Relaxed structures from a DFT study of these cases:
- the reaction O-H* + Ru(PhEt)(Et-chd) → O-Ru(PhEt)(Et-chd·H)* (Ru(PhEt)(Et-chd) = (1-ethyl-1,4-cyclohexadiene)(ethylbenzene)ruthenium) at a full inhibitor layer of bis(dimethylamino)dimethylsilane (bound by SiMe2(NMe2)2 + H* → SiC4H12N* + C2H7N; 2.1 per nm²), less one molecule per cell, on amorphous SiO2 with 4.1 OH per nm²
- the reaction Ru(PhEt)(Et-chd) → Ru(PhEt)* + Et-chd (Ru(PhEt)(Et-chd) = (1-ethyl-1,4-cyclohexadiene)(ethylbenzene)ruthenium) at a full inhibitor layer of bis(dimethylamino)dimethylsilane (bound by SiMe2(NMe2)2 + H* → SiC4H12N* + C2H7N; 2.1 per nm²), less one molecule per cell, on amorphous SiO2 with 4.1 OH per nm²
- (1-ethyl-1,4-cyclohexadiene)(ethylbenzene)ruthenium adsorbed on a full inhibitor layer of bis(dimethylamino)dimethylsilane (bound by SiMe2(NMe2)2 + H* → SiC4H12N* + C2H7N; 2.1 per nm²), less one molecule per cell, on amorphous SiO2 with 4.1 OH per nm²
- the reaction [C4H12NSi]* + Ru(PhEt)(Et-chd) → [C4H12NSi]Ru(PhEt)* + Et-chd (Ru(PhEt)(Et-chd) = (1-ethyl-1,4-cyclohexadiene)(ethylbenzene)ruthenium) at a full inhibitor layer of bis(dimethylamino)dimethylsilane (bound by SiMe2(NMe2)2 + H* → SiC4H12N* + C2H7N; 2.1 per nm²), less one molecule per cell, on amorphous SiO2 with 4.1 OH per nm²
- the reaction [C4H12NSi]* + Ru(PhEt)(Et-chd) → [C4H12NSi]Ru(PhEt)* + Et-chd (Ru(PhEt)(Et-chd) = (1-ethyl-1,4-cyclohexadiene)(ethylbenzene)ruthenium) at a full inhibitor layer of bis(dimethylamino)dimethylsilane (bound by SiMe2(NMe2)2 + H* → SiC4H12N* + C2H7N; 2.1 per nm²) on amorphous SiO2 with 4.1 OH per nm²
- (1-ethyl-1,4-cyclohexadiene)(ethylbenzene)ruthenium adsorbed on a full inhibitor layer of bis(dimethylamino)dimethylsilane (bound by SiMe2(NMe2)2 + H* → SiC4H12N* + C2H7N; 2.1 per nm²) on amorphous SiO2 with 4.1 OH per nm²
- the reaction Ru(PhEt)(Et-chd) → Ru(PhEt)* + Et-chd (Ru(PhEt)(Et-chd) = (1-ethyl-1,4-cyclohexadiene)(ethylbenzene)ruthenium) at a full inhibitor layer of bis(dimethylamino)dimethylsilane (bound by SiMe2(NMe2)2 + H* → SiC4H12N* + C2H7N; 2.1 per nm²) on amorphous SiO2 with 4.1 OH per nm²
- the reaction O-H* + Ru(PhEt)(Et-chd) → O-Ru(PhEt)(Et-chd·H)* (Ru(PhEt)(Et-chd) = (1-ethyl-1,4-cyclohexadiene)(ethylbenzene)ruthenium) at a full inhibitor layer of bis(dimethylamino)dimethylsilane (bound by SiMe2(NMe2)2 + H* → SiC4H12N* + C2H7N; 2.1 per nm²) on amorphous SiO2 with 4.1 OH per nm²

They can include metastable forms and reference structures, such as a clean host or a free molecule. Learned potentials proposed many of the starting structures, and made any amorphous part.

A slab (C24H56N2O60RuSi31), relaxed in r2SCAN+rVV10 with the first 34 atoms held:
174
Lattice="12.0481 0 0 -0.1842 12.0409 0 0 0 30" pbc="T T F"
H 6.495 8.504 6
H 1.397 2.37 6.221
H 5.891 4.253 6.189
H 11.44 11.547 6.236
O 0.269 11.591 6.618
O 0.771 2.226 6.933
O 8.161 3.645 7.092
H 10.633 4.226 7.212
Si 6.606 3.958 7.436
Si 6.571 8.685 7.449
Si 0.771 0.764 7.654
O 7.192 10.182 7.744
H 2.94 4.14 7.884
Si 9.444 3.98 8.027
O 5.941 2.668 8.148
O 7.549 7.546 8.092
O 5.076 8.57 8.086
O 2.237 0.405 8.21
O 6.488 5.182 8.481
O 9.145 0.083 8.704
O 11.695 0.874 8.784
O 9.067 5.368 8.81
O 3.884 10.753 8.875
O 9.703 2.679 8.951
Si 7.654 6.183 8.968
Si 7.948 10.878 9.001
Si 3.326 0.06 9.346
Si 10.2 1.178 9.301
Si 4.285 9.267 9.312
O 8.806 9.659 9.647
O 2.968 8.441 9.835
O 6.863 11.426 10.101
O 5.329 9.28 10.562
O 2.308 11.819 10.685
Si 3.021 4.296 9.331
O 3.012 5.891 9.473
O 4.472 1.164 9.661
Si 5.366 2.513 9.663
O 4.391 3.747 9.991
O 1.814 3.586 10.15
O 7.311 6.462 10.518
Si 2.851 7.025 10.581
O 6.558 2.62 10.772
O 10.342 1.075 10.899
Si 9.187 9.486 11.225
O 1.408 6.799 11.29
O 11.743 3.255 11.539
O 10.652 10.046 11.534
O 4.134 7.035 11.587
Si 1.312 3.309 11.667
O 9.013 7.969 11.73
Si 7.089 11.489 11.708
O 9.065 3.16 11.825
Si 10.486 2.321 11.919
Si 4.973 8.401 11.92
O 7.966 0.855 12.039
Si 7.602 2.419 11.993
Si 7.667 7.091 11.957
Si 2.003 0.284 12.14
O 8.141 10.345 12.11
O 1.971 1.92 12.22
O 0.313 11.825 12.367
O 6.412 7.974 12.512
O 1.703 4.578 12.633
O 5.843 11.355 12.728
Si 1.172 6.122 12.752
Si 11.401 10.629 12.845
O 3.99 9.259 12.867
O 7.966 5.957 13.043
O 2.742 11.608 13.266
O 10.751 1.817 13.408
O 11.713 6.121 13.358
O 0.232 9.371 13.36
O 7.066 2.789 13.471
H 9.325 3.869 13.554
O 1.935 7.182 13.738
O 10.359 11.272 13.932
Si 3.37 10.277 13.962
Si 1.135 8.478 14.368
Si 5.943 11.334 14.385
Si 10.303 0.75 14.549
O 9.321 4.224 14.453
Si 8.584 5.667 14.511
H 7.993 10.417 14.479
O 8.736 1.076 14.83
O 6.198 0.8 14.932
Si 7.35 1.936 14.86
Si 11.292 6.48 14.916
O 9.704 6.788 14.905
O 2.283 9.491 14.889
O 7.128 10.363 14.899
O 4.555 10.735 14.943
H 4.791 6.695 15.054
H 1.37 2.823 15.158
H 5.755 8.171 15.154
H 2.439 4.204 15.431
O 0.08 7.808 15.406
O 7.448 5.604 15.638
C 5.276 7.388 15.747
O 11.207 0.887 15.857
C 1.8 3.47 15.928
O 11.632 5.269 15.894
H 7.261 3.829 16.042
O 7.163 2.867 16.15
H 11.241 1.767 16.35
H 4.507 7.862 16.36
H 2.543 11.543 16.527
H 2.439 2.853 16.564
Si 6.587 6.54 16.747
H 8.199 8.368 16.743
Si 0.453 4.302 16.887
H 4.051 5.339 16.918
H 9.612 4.111 17.022
H 4.477 1.179 17.075
H 0.974 9.962 17.217
H 4.78 3.774 17.322
H 6.65 0.043 17.427
H 5.327 9.867 17.37
N 11.388 3.071 17.462
C 7.849 7.667 17.505
C 2.589 11.957 17.527
C 4.64 4.809 17.667
H 9.115 0.154 17.804
C 3.767 0.878 17.837
C 10.033 3.5 17.819
H 8.394 10.516 17.777
H 11.794 11.031 17.847
H 9.387 2.626 17.944
N 5.902 5.482 17.894
H 1.694 6.169 17.934
H 8.722 7.114 17.859
C 0.647 10.468 18.128
H 0.938 1.956 18.272
C 1.062 5.353 18.294
H 7.443 8.25 18.332
C 8.322 11.455 18.329
C 6.864 11.913 18.431
C 11.968 2.248 18.53
C 5.283 9.904 18.455
C 1.715 11.456 18.511
H 4.053 4.779 18.593
H 11.383 1.332 18.654
H 6.923 3.829 18.743
H 4.123 8.093 18.652
H 10.016 4.071 18.759
H 0.22 5.804 18.826
H 11.605 8.73 18.787
H 7.009 0.839 18.949
H 1.644 4.775 19.015
C 6.671 4.877 18.963
C 3.814 1.473 19.134
H 7.6 5.424 19.127
C 4.808 8.701 19.248
C 0.294 9.43 19.184
C 5.992 10.92 19.15
Ru 3.86 11.29 19.296
H 8.759 11.297 19.319
H 4.539 2.246 19.357
H 11.99 2.774 19.494
H 1.18 8.867 19.481
H 5.607 8.026 19.606
C 1.84 11.993 19.833
H 6.103 4.898 19.902
C 2.92 1.017 20.119
H -0.137 9.882 20.078
C 4.057 9.422 20.343
C 6.2 10.676 20.635
H 1.215 11.608 20.629
H 3.159 8.986 20.769
H 6.899 9.854 20.875
C 4.764 10.43 21.044
H 2.966 1.421 21.123
H 6.585 11.582 21.109
H 4.408 10.782 22.006

A slab (C24H56N2O60RuSi31), relaxed in r2SCAN+rVV10 with the first 34 atoms held:
174
Lattice="12.0481 0 0 -0.1842 12.0409 0 0 0 30" pbc="T T F"
H 6.495 8.504 6
H 1.397 2.37 6.221
H 5.891 4.253 6.189
H 11.44 11.547 6.236
O 0.269 11.591 6.618
O 0.771 2.226 6.933
O 8.161 3.645 7.092
H 10.633 4.226 7.212
Si 6.606 3.958 7.436
Si 6.571 8.685 7.449
Si 0.771 0.764 7.654
O 7.192 10.182 7.744
H 2.94 4.14 7.884
Si 9.444 3.98 8.027
O 5.941 2.668 8.148
O 7.549 7.546 8.092
O 5.076 8.57 8.086
O 2.237 0.405 8.21
O 6.488 5.182 8.481
O 9.145 0.083 8.704
O 11.695 0.874 8.784
O 9.067 5.368 8.81
O 3.884 10.753 8.875
O 9.703 2.679 8.951
Si 7.654 6.183 8.968
Si 7.948 10.878 9.001
Si 3.326 0.06 9.346
Si 10.2 1.178 9.301
Si 4.285 9.267 9.312
O 8.806 9.659 9.647
O 2.968 8.441 9.835
O 6.863 11.426 10.101
O 5.329 9.28 10.562
O 2.308 11.819 10.685
Si 3.022 4.296 9.331
O 3.017 5.891 9.469
O 4.473 1.163 9.661
Si 5.367 2.512 9.663
O 4.391 3.746 9.991
O 1.814 3.588 10.149
O 7.313 6.459 10.52
Si 2.852 7.023 10.578
O 6.558 2.618 10.773
O 10.342 1.076 10.899
Si 9.187 9.485 11.224
O 1.408 6.796 11.283
O 11.741 3.257 11.536
O 10.651 10.046 11.531
O 4.134 7.034 11.586
Si 1.311 3.31 11.666
O 9.014 7.969 11.73
Si 7.087 11.488 11.709
O 9.062 3.158 11.831
Si 10.485 2.323 11.919
Si 4.973 8.4 11.919
O 7.969 0.852 12.035
Si 7.599 2.415 11.997
Si 7.668 7.09 11.959
Si 2.003 0.284 12.14
O 8.138 10.342 12.11
O 1.969 1.92 12.218
O 0.315 11.821 12.366
O 6.412 7.973 12.511
O 1.702 4.578 12.632
Si 1.171 6.123 12.746
O 5.844 11.357 12.732
Si 11.402 10.626 12.842
O 3.992 9.259 12.867
O 7.969 5.962 13.051
O 11.711 6.126 13.348
O 2.743 11.609 13.266
O 10.758 1.815 13.406
O 0.228 9.366 13.36
O 7.055 2.776 13.473
H 9.318 3.868 13.551
O 1.935 7.182 13.731
O 10.359 11.269 13.927
Si 3.369 10.276 13.962
Si 1.135 8.475 14.366
H 7.971 10.361 14.425
Si 5.944 11.324 14.39
Si 10.301 0.747 14.541
O 9.32 4.219 14.451
Si 8.588 5.665 14.517
O 8.737 1.075 14.819
Si 7.348 1.927 14.864
Si 11.301 6.471 14.912
O 9.714 6.778 14.919
O 2.281 9.49 14.886
O 7.126 10.343 14.888
O 4.553 10.729 14.947
O 6.205 0.783 14.955
H 4.773 6.54 15.001
H 5.651 8.067 15.113
H 1.359 2.756 15.157
H 2.453 4.121 15.399
O 0.086 7.8 15.406
O 7.457 5.601 15.647
C 5.2 7.263 15.701
O 11.201 0.884 15.853
C 1.804 3.408 15.913
O 11.664 5.251 15.869
H 7.27 3.819 16.053
O 7.17 2.858 16.155
H 11.237 1.766 16.341
H 4.39 7.698 16.288
H 2.383 11.381 16.539
H 2.436 2.79 16.555
Si 6.536 6.497 16.737
H 7.991 8.463 16.794
Si 0.475 4.278 16.865
H 4.057 5.164 16.906
H 9.632 4.135 17.019
H 4.445 0.863 17.138
H -0.14 10.955 17.239
N 11.394 3.068 17.449
H 4.82 3.643 17.403
H 5.12 9.665 17.389
C 7.719 7.692 17.52
C 2.445 11.784 17.542
C 4.654 4.692 17.687
H 0.799 9.545 17.673
C 10.044 3.509 17.808
H 8.641 7.193 17.827
C 3.692 0.622 17.881
H 9.389 2.642 17.921
N 5.898 5.405 17.88
H 1.79 6.103 17.894
C 0.369 10.467 18.078
H 0.934 1.933 18.25
C 1.109 5.33 18.26
H 3.738 7.85 18.417
H 7.284 8.194 18.385
C 11.964 2.227 18.507
C 4.992 9.609 18.465
C 1.499 11.376 18.501
H 11.375 1.312 18.612
H 4.061 4.701 18.612
H 10.613 9.491 18.734
H 6.945 3.825 18.823
H 10.034 4.069 18.754
H 0.281 5.838 18.764
H 6.373 11.235 18.901
H 1.647 4.743 19.007
C 6.675 4.879 18.983
H 7.595 5.449 19.115
C 4.405 8.373 19.11
C 3.745 1.223 19.172
C 11.392 10.132 19.15
C 5.696 10.495 19.318
Ru 3.608 11.008 19.325
H 4.525 1.936 19.41
H 11.983 2.737 19.479
H 5.143 7.631 19.465
H 10.905 11.031 19.533
H 1.664 8.212 19.761
C 1.648 11.882 19.829
H 6.105 4.943 19.92
H 11.841 9.608 19.995
C 2.808 0.831 20.14
C 3.585 9.034 20.199
H 3.115 6.352 20.63
C 2.31 8.371 20.632
H 0.967 11.556 20.605
C 5.775 10.119 20.782
H 6.402 9.235 20.999
C 4.295 9.927 21.049
H 2.859 1.236 21.144
C 2.58 7.024 21.306
H 1.766 9.027 21.32
H 6.165 10.951 21.37
H 1.651 6.531 21.6
H 3.875 10.198 22.013
H 3.195 7.156 22.199

A slab (C24H56N2O60RuSi31), relaxed in r2SCAN+rVV10 with the first 34 atoms held:
174
Lattice="12.0481 0 0 -0.1842 12.0409 0 0 0 30" pbc="T T F"
H 6.495 8.504 6
H 1.397 2.37 6.221
H 5.891 4.253 6.189
H 11.44 11.547 6.236
O 0.269 11.591 6.618
O 0.771 2.226 6.933
O 8.161 3.645 7.092
H 10.633 4.226 7.212
Si 6.606 3.958 7.436
Si 6.571 8.685 7.449
Si 0.771 0.764 7.654
O 7.192 10.182 7.744
H 2.94 4.14 7.884
Si 9.444 3.98 8.027
O 5.941 2.668 8.148
O 7.549 7.546 8.092
O 5.076 8.57 8.086
O 2.237 0.405 8.21
O 6.488 5.182 8.481
O 9.145 0.083 8.704
O 11.695 0.874 8.784
O 9.067 5.368 8.81
O 3.884 10.753 8.875
O 9.703 2.679 8.951
Si 7.654 6.183 8.968
Si 7.948 10.878 9.001
Si 3.326 0.06 9.346
Si 10.2 1.178 9.301
Si 4.285 9.267 9.312
O 8.806 9.659 9.647
O 2.968 8.441 9.835
O 6.863 11.426 10.101
O 5.329 9.28 10.562
O 2.308 11.819 10.685
Si 3.022 4.296 9.331
O 3.015 5.89 9.473
O 4.473 1.163 9.661
Si 5.367 2.512 9.663
O 4.392 3.746 9.991
O 1.814 3.584 10.147
O 7.311 6.461 10.518
Si 2.851 7.024 10.581
O 6.559 2.619 10.771
O 10.344 1.076 10.899
Si 9.188 9.486 11.224
O 1.407 6.796 11.287
O 11.745 3.257 11.54
O 10.653 10.044 11.531
O 4.132 7.037 11.589
Si 1.315 3.309 11.666
O 9.014 7.969 11.729
Si 7.089 11.489 11.708
O 9.066 3.16 11.826
Si 10.488 2.323 11.919
Si 4.974 8.401 11.921
O 7.969 0.854 12.038
Si 7.604 2.419 11.992
Si 7.668 7.09 11.957
Si 2.003 0.283 12.14
O 8.14 10.344 12.109
O 1.972 1.919 12.219
O 0.313 11.823 12.367
O 6.413 7.971 12.513
O 1.713 4.577 12.629
O 5.844 11.357 12.73
Si 1.177 6.119 12.75
Si 11.4 10.628 12.843
O 3.996 9.261 12.873
O 7.972 5.957 13.043
O 2.743 11.608 13.265
O 10.754 1.818 13.408
O 11.72 6.105 13.361
O 0.229 9.37 13.363
O 7.065 2.787 13.469
H 9.322 3.863 13.56
O 1.938 7.185 13.732
O 10.352 11.271 13.923
Si 3.37 10.279 13.965
Si 1.135 8.476 14.367
Si 5.943 11.337 14.387
Si 10.304 0.748 14.545
O 9.313 4.217 14.459
Si 8.585 5.666 14.512
H 7.992 10.419 14.478
O 8.739 1.079 14.831
O 6.202 0.801 14.937
Si 7.353 1.938 14.86
Si 11.301 6.465 14.92
O 9.714 6.775 14.91
O 2.281 9.493 14.888
O 7.129 10.366 14.9
O 4.553 10.741 14.948
H 1.372 2.816 15.115
H 4.786 6.773 15.106
H 5.787 8.225 15.192
H 2.47 4.166 15.423
O 0.083 7.799 15.401
O 7.444 5.616 15.636
C 5.306 7.449 15.791
O 11.213 0.873 15.85
C 1.81 3.437 15.901
O 11.649 5.257 15.9
H 7.262 3.834 16.036
O 7.166 2.873 16.148
H 11.26 1.752 16.348
H 4.564 7.935 16.429
H 2.432 2.793 16.527
Si 6.614 6.562 16.761
H 8.273 8.346 16.761
H 2.465 11.312 16.759
H 4.506 0.933 16.9
Si 0.478 4.274 16.875
H 4.047 5.423 16.943
H 9.633 4.068 17.014
H 4.794 3.838 17.209
H 6.819 0.066 17.462
N 11.415 3.041 17.454
C 7.906 7.652 17.52
H 1.791 9.133 17.482
H 5.493 9.884 17.483
C 4.653 4.84 17.638
C 2.636 11.847 17.685
H 9.298 0.12 17.769
C 3.872 0.762 17.762
C 10.059 3.465 17.813
H 8.532 10.497 17.799
H 9.419 2.587 17.945
N 5.91 5.51 17.903
H 1.739 6.122 17.933
H 8.766 7.074 17.869
H 0.015 10.905 17.965
H 0.32 8.486 18.213
H 0.975 1.936 18.264
C 1.111 5.301 18.287
C 8.499 11.451 18.328
H 7.518 8.241 18.351
C 1.178 9.138 18.385
C 12.001 2.218 18.52
C 7.056 11.947 18.459
H 11.424 1.296 18.638
H 4.08 4.73 18.566
C 5.461 9.954 18.567
H 6.95 3.831 18.686
H 10.042 4.041 18.749
C 0.723 10.556 18.727
H 0.279 5.744 18.842
H 4.299 8.155 18.832
C 1.849 11.552 18.813
C 4.062 1.534 18.945
C 6.679 4.864 18.949
H 7.237 0.882 18.959
H 4.838 2.287 18.98
H 1.702 4.707 18.987
H 7.599 5.417 19.146
H 1.781 8.725 19.194
C 6.185 10.986 19.222
H 8.959 11.305 19.31
C 4.992 8.778 19.403
Ru 4.062 11.373 19.386
H -0.033 2.741 19.485
H 0.179 10.549 19.676
H 5.792 8.111 19.772
H 6.103 4.836 19.883
C 2.329 0.198 20.03
C 3.288 1.25 20.08
C 4.258 9.538 20.484
C 6.415 10.784 20.71
H 3.362 9.122 20.933
H 1.585 11.987 20.924
H 3.453 1.787 21.006
H 7.112 9.964 20.963
C 4.983 10.56 21.147
H 6.812 11.7 21.153
H 4.643 10.941 22.105

A slab (C8H34N2O60Si31), relaxed in r2SCAN+rVV10 with the first 34 atoms held:
135
Lattice="12.0481 0 0 -0.1842 12.0409 0 0 0 27.5" pbc="T T F"
H 6.495 8.504 6
H 1.397 2.37 6.221
H 5.891 4.253 6.189
H 11.44 11.547 6.235
O 0.269 11.591 6.618
O 0.771 2.226 6.933
O 8.161 3.645 7.092
H 10.633 4.226 7.212
Si 6.606 3.958 7.436
Si 6.571 8.685 7.449
Si 0.771 0.764 7.654
O 7.192 10.182 7.743
H 2.94 4.14 7.884
Si 9.444 3.98 8.027
O 5.941 2.668 8.148
O 7.549 7.546 8.092
O 5.076 8.57 8.086
O 2.237 0.405 8.21
O 6.488 5.182 8.481
O 9.145 0.083 8.704
O 11.695 0.874 8.784
O 9.067 5.368 8.81
O 3.884 10.753 8.875
O 9.703 2.679 8.951
Si 7.654 6.183 8.968
Si 7.948 10.878 9
Si 3.326 0.06 9.347
Si 10.2 1.178 9.301
Si 4.285 9.267 9.312
O 8.806 9.659 9.647
O 2.968 8.441 9.835
O 6.863 11.426 10.101
O 5.329 9.28 10.562
O 2.308 11.819 10.685
Si 3.023 4.295 9.33
O 3.017 5.889 9.471
O 4.473 1.163 9.661
Si 5.367 2.512 9.663
O 4.392 3.746 9.992
O 1.814 3.583 10.145
O 7.315 6.456 10.523
Si 2.85 7.024 10.577
O 6.557 2.618 10.776
O 10.341 1.078 10.899
Si 9.188 9.484 11.222
O 1.402 6.797 11.277
O 11.738 3.261 11.529
O 10.656 10.036 11.523
O 4.129 7.036 11.588
Si 1.308 3.308 11.66
O 9.01 7.969 11.732
Si 7.088 11.489 11.708
O 9.06 3.161 11.835
Si 10.484 2.326 11.917
Si 4.968 8.403 11.921
O 7.971 0.852 12.036
Si 7.599 2.415 11.998
Si 7.665 7.091 11.962
Si 2.003 0.281 12.141
O 8.141 10.343 12.109
O 1.962 1.919 12.219
O 0.317 11.812 12.363
O 6.406 7.97 12.516
O 1.699 4.579 12.624
Si 1.166 6.123 12.739
O 5.844 11.358 12.729
Si 11.403 10.618 12.837
O 3.99 9.262 12.87
O 7.973 5.972 13.063
O 11.707 6.121 13.345
O 2.744 11.611 13.267
O 10.764 1.819 13.403
O 0.221 9.358 13.365
O 7.059 2.773 13.477
H 9.302 3.864 13.58
O 1.933 7.179 13.725
O 10.349 11.264 13.906
Si 3.367 10.28 13.97
Si 1.137 8.471 14.368
H 7.956 10.332 14.367
Si 5.947 11.321 14.388
Si 10.312 0.739 14.531
O 9.295 4.221 14.478
Si 8.58 5.676 14.534
O 8.754 1.079 14.824
Si 7.361 1.922 14.866
Si 11.311 6.457 14.914
O 9.724 6.765 14.945
O 2.279 9.488 14.887
O 7.136 10.34 14.872
O 4.557 10.726 14.948
O 6.222 0.777 14.956
H 1.492 2.827 15.067
H 4.568 6.429 15.229
H 5.443 7.958 15.152
H 2.534 4.228 15.328
O 0.095 7.785 15.409
O 7.436 5.638 15.657
O 11.236 0.852 15.828
C 1.918 3.48 15.833
C 5.073 7.187 15.833
O 11.69 5.224 15.856
H 7.29 3.819 16.042
O 7.193 2.86 16.155
H 11.331 1.733 16.302
H 2.585 2.877 16.452
H 4.337 7.658 16.488
H 7.841 8.565 16.672
Si 0.571 4.282 16.819
Si 6.521 6.507 16.769
H 9.752 4.021 17.033
H 4.134 5.029 17.161
N 11.559 3.019 17.423
C 7.63 7.827 17.45
H 5.06 3.58 17.593
C 10.199 3.401 17.809
H 1.829 6.16 17.81
H 8.587 7.433 17.796
H 9.58 2.506 17.914
C 4.825 4.61 17.892
N 6.017 5.429 17.994
H 1.135 1.888 18.159
C 1.207 5.351 18.2
H 7.152 8.349 18.281
C 0.123 2.171 18.452
H 11.592 1.251 18.562
H 0.376 5.81 18.743
H 7.277 3.902 18.754
H 10.176 3.945 18.764
H 4.307 4.573 18.859
H 1.808 4.787 18.916
C 6.947 4.923 18.988
H 7.829 5.562 19.051
H 0.166 2.671 19.428
H 6.477 4.904 19.979

A slab (C24H56N2O60RuSi31), relaxed in r2SCAN+rVV10 with the first 34 atoms held:
174
Lattice="12.0481 0 0 -0.1842 12.0409 0 0 0 30" pbc="T T F"
H 6.495 8.504 6
H 1.397 2.37 6.221
H 5.891 4.253 6.189
H 11.44 11.547 6.236
O 0.269 11.591 6.618
O 0.771 2.226 6.933
O 8.161 3.645 7.092
H 10.633 4.226 7.212
Si 6.606 3.958 7.436
Si 6.571 8.685 7.449
Si 0.771 0.764 7.654
O 7.192 10.182 7.744
H 2.94 4.14 7.884
Si 9.444 3.98 8.027
O 5.941 2.668 8.148
O 7.549 7.546 8.092
O 5.076 8.57 8.086
O 2.237 0.405 8.21
O 6.488 5.182 8.481
O 9.145 0.083 8.704
O 11.695 0.874 8.784
O 9.067 5.368 8.81
O 3.884 10.753 8.875
O 9.703 2.679 8.951
Si 7.654 6.183 8.968
Si 7.948 10.878 9.001
Si 3.326 0.06 9.346
Si 10.2 1.178 9.301
Si 4.285 9.267 9.312
O 8.806 9.659 9.647
O 2.968 8.441 9.835
O 6.863 11.426 10.101
O 5.329 9.28 10.562
O 2.308 11.819 10.685
Si 3.007 4.295 9.329
O 3.001 5.892 9.462
O 4.47 1.165 9.66
Si 5.358 2.519 9.659
O 4.376 3.749 9.988
O 1.799 3.594 10.152
O 7.309 6.466 10.513
Si 2.839 7.022 10.571
O 6.544 2.646 10.763
O 10.337 1.09 10.906
Si 9.157 9.5 11.24
O 1.39 6.791 11.273
O 11.739 3.242 11.554
O 4.123 7.03 11.578
O 10.604 10.085 11.576
Si 1.301 3.299 11.669
Si 7.067 11.519 11.705
O 9.056 3.173 11.763
O 9 7.978 11.754
Si 10.456 2.338 11.95
Si 4.985 8.383 11.909
O 7.939 0.883 12.026
Si 7.61 2.46 11.968
Si 7.678 7.058 11.958
Si 1.994 0.295 12.128
O 8.091 10.348 12.121
O 2.005 1.93 12.22
O 0.283 11.896 12.325
O 6.408 7.917 12.524
O 1.676 4.572 12.64
Si 1.127 6.104 12.725
O 5.803 11.403 12.709
Si 11.392 10.703 12.848
O 4.035 9.25 12.873
O 7.984 5.872 12.994
O 2.707 11.568 13.243
O 11.656 6.113 13.32
O 0.306 9.466 13.285
O 10.743 1.842 13.446
O 7.044 2.839 13.44
H 4.959 5.579 13.467
O 1.871 7.159 13.725
Si 3.372 10.263 13.943
O 10.409 11.323 13.996
H 4.879 4.04 14.314
Si 1.12 8.506 14.296
C 4.699 5.111 14.418
H 7.92 10.461 14.368
Si 5.893 11.401 14.362
Si 8.538 5.601 14.488
Si 10.286 0.814 14.63
O 9.283 4.158 14.562
H 3.628 5.266 14.569
O 8.664 1.031 14.721
Si 7.336 1.954 14.795
Si 11.233 6.558 14.848
O 6.135 0.866 14.916
O 9.631 6.755 14.862
O 2.34 9.393 14.856
O 7.102 10.457 14.878
O 4.523 10.776 14.939
H 0.906 0.013 15.078
H 10.107 4.056 15.051
H 5.961 8.231 15.174
O -0.035 7.926 15.285
O 7.317 5.598 15.542
Si 5.67 5.853 15.806
O 11.668 5.415 15.911
O 10.975 1.146 16.008
H 7.362 3.804 16.048
C 5.46 7.683 15.974
H 4.399 7.945 15.956
H 1.949 11.166 15.967
O 7.223 2.849 16.131
H 9.313 9.571 16.096
C 1.056 11.776 16.074
H 11.526 10.229 16.228
H 1.234 1.875 16.384
H 3.935 3.645 16.458
H 8.572 8.066 16.633
H 2.406 6.315 16.734
C 0.032 10.941 16.833
H 8.048 0.131 16.868
C 1.613 0.982 16.881
H 5.867 8.055 16.918
H 2.703 1.09 16.966
C 9.095 8.958 16.972
N 5.258 5.063 17.27
C 4.462 3.858 17.388
H 9.459 5.233 17.438
H 1.559 7.713 17.407
H 10.046 8.647 17.409
Si 0.177 5.627 17.47
C 1.73 6.644 17.53
H 7.263 9.93 17.497
H 5.076 2.981 17.631
H 8.793 2.34 17.687
H 1.45 3.552 17.73
C 8.661 0.184 17.757
H 11.774 3.223 17.83
Ru 10.996 0.246 17.928
H 1.754 10.024 17.878
C 8.231 9.728 17.96
C 0.504 3.937 18.112
C 0.73 10.396 18.056
C 1.001 0.857 18.243
H 3.712 3.979 18.181
C 9.074 1.461 18.251
N 10.955 6.402 18.347
C 9.65 5.769 18.37
H 6.498 6.328 18.395
C 8.822 11.033 18.398
C 5.945 5.392 18.499
H 2.264 6.484 18.472
H 8.862 6.523 18.479
H 0.161 9.597 18.542
H 6.662 4.609 18.79
H 8.047 9.114 18.85
H 1.111 1.705 18.911
C 0.662 11.649 18.894
H 0.572 3.957 19.205
H 9.542 5.054 19.203
H 5.235 5.514 19.328
C 9.799 1.565 19.431
C 9.769 11.129 19.449
C 11.229 7.105 19.58
H 0.171 7.561 19.555
H 10.493 7.905 19.735
H 10.067 2.527 19.846
H 10.132 10.23 19.934
C 10.315 0.368 19.981
H 2.606 10.152 20.137
H 3.062 11.855 20.12
C 0.929 11.527 20.368
H 11.178 6.446 20.463
C 2.393 11.125 20.581
H 10.955 0.418 20.848
H 0.28 10.776 20.833
H 0.938 0.44 20.872
H 2.627 11.07 21.645
